Relaxed crystal structures

Mg3CdS4 (P-43m), relaxed in r2SCAN:
{"group": "P-43m", "cell": {"a": 5.706}, "sites": [["Mg", "3c", 0, 0.5, 0.5], ["Cd", "1a", 0, 0, 0], ["S", "4e", 0.2569, 0.2569, 0.2569]]}

Mg3CdS4 (Pmn21), relaxed in r2SCAN:
{"group": "Pmn2_1", "cell": {"a": 8.103, "b": 7.015, "c": 6.539}, "sites": [["Cd", "2a", 0, 0.834, 0], ["Mg", "2a", 0, 0.1687, 0.4995], ["Mg", "4b", 0.2503, 0.334, -0.001], ["S", "2a", 0, 0.8352, 0.3908], ["S", "2a", 0, 0.1774, 0.8741], ["S", "4b", 0.2431, 0.3376, 0.3737]]}

Zn3Se2S (Cc), relaxed in r2SCAN:
{"group": "Cc", "cell": {"a": 6.825, "b": 11.824, "c": 6.821, "beta": 109.43}, "sites": [["Zn", "4a", 0, 0.0776, 0], ["Zn", "4a", 0.0035, 0.2432, 0.5131], ["Zn", "4a", 0.0187, 0.4166, 0.0136], ["Se", "4a", 0.3817, 0.0841, 0.1336], ["Se", "4a", 0.3827, 0.252, 0.6335], ["S", "4a", 0.3825, 0.4187, 0.1342]]}

Mg3SeS2 (Cc), relaxed in r2SCAN:
{"group": "Cc", "cell": {"a": 7.036, "b": 12.199, "c": 7.033, "beta": 109.4}, "sites": [["Mg", "4a", 0, 0.0828, 0], ["Mg", "4a", 0.0151, 0.2435, 0.5009], ["Mg", "4a", 0.0179, 0.4106, 0.0133], ["Se", "4a", 0.3858, 0.0851, 0.1288], ["S", "4a", 0.3855, 0.2524, 0.6301], ["S", "4a", 0.3863, 0.4172, 0.1297]]}

Mg3SeS2 (P-3m1), relaxed in r2SCAN:
{"group": "P-3m1", "cell": {"a": 3.739, "c": 9.148}, "sites": [["Se", "1a", 0, 0, 0], ["Mg", "2d", "1/3", "2/3", 0.1752], ["S", "2d", "1/3", "2/3", 0.6625], ["Mg", "1b", 0, 0, 0.5]]}

Mg3SeS2 (C2/c), relaxed in r2SCAN:
{"group": "C2/c", "cell": {"a": 6.476, "b": 11.218, "c": 6.469, "beta": 109.4}, "sites": [["Se", "4e", 0, 0.0826, 0.25], ["S", "4e", 0, 0.4168, 0.25], ["S", "4e", 0, 0.7495, 0.25], ["Mg", "8f", 0.738, 0.0875, 0.5009], ["Mg", "4d", 0.25, 0.25, 0.5]]}

Mg3SeS2 (C2/c), relaxed in r2SCANh:
{"group": "C2/c", "cell": {"a": 6.477, "b": 11.22, "c": 6.47, "beta": 109.42}, "sites": [["Se", "4e", 0, 0.0826, 0.25], ["S", "4e", 0, 0.4168, 0.25], ["S", "4e", 0, 0.7495, 0.25], ["Mg", "8f", 0.7378, 0.0875, 0.5009], ["Mg", "4d", 0.25, 0.25, 0.5]]}

Mg2GeSe4 (Pnma), relaxed in r2SCAN:
{"group": "Pnma", "cell": {"a": 13.49, "b": 7.844, "c": 6.335}, "sites": [["Mg", "4a", 0, 0, 0], ["Mg", "4c", 0.2312, 0.25, 0.4972], ["Ge", "4c", 0.4117, 0.25, 0.9112], ["Se", "4c", 0.0711, 0.25, 0.7483], ["Se", "4c", 0.4073, 0.25, 0.2795], ["Se", "8d", 0.1681, 0.5153, 0.2456]]}

Mg4ZnSe5 (Cmc21), relaxed in r2SCAN:
{"group": "Cmc2_1", "cell": {"a": 20.899, "b": 7.225, "c": 6.752}, "sites": [["Zn", "4a", 0, 0.3367, 0], ["Mg", "8b", 0.1981, 0.3344, 0.0012], ["Mg", "8b", 0.4025, 0.3314, -0.0002], ["Se", "4a", 0, 0.3459, 0.3663], ["Se", "8b", 0.2, 0.3292, 0.3815], ["Se", "8b", 0.4042, 0.3298, 0.3816]]}
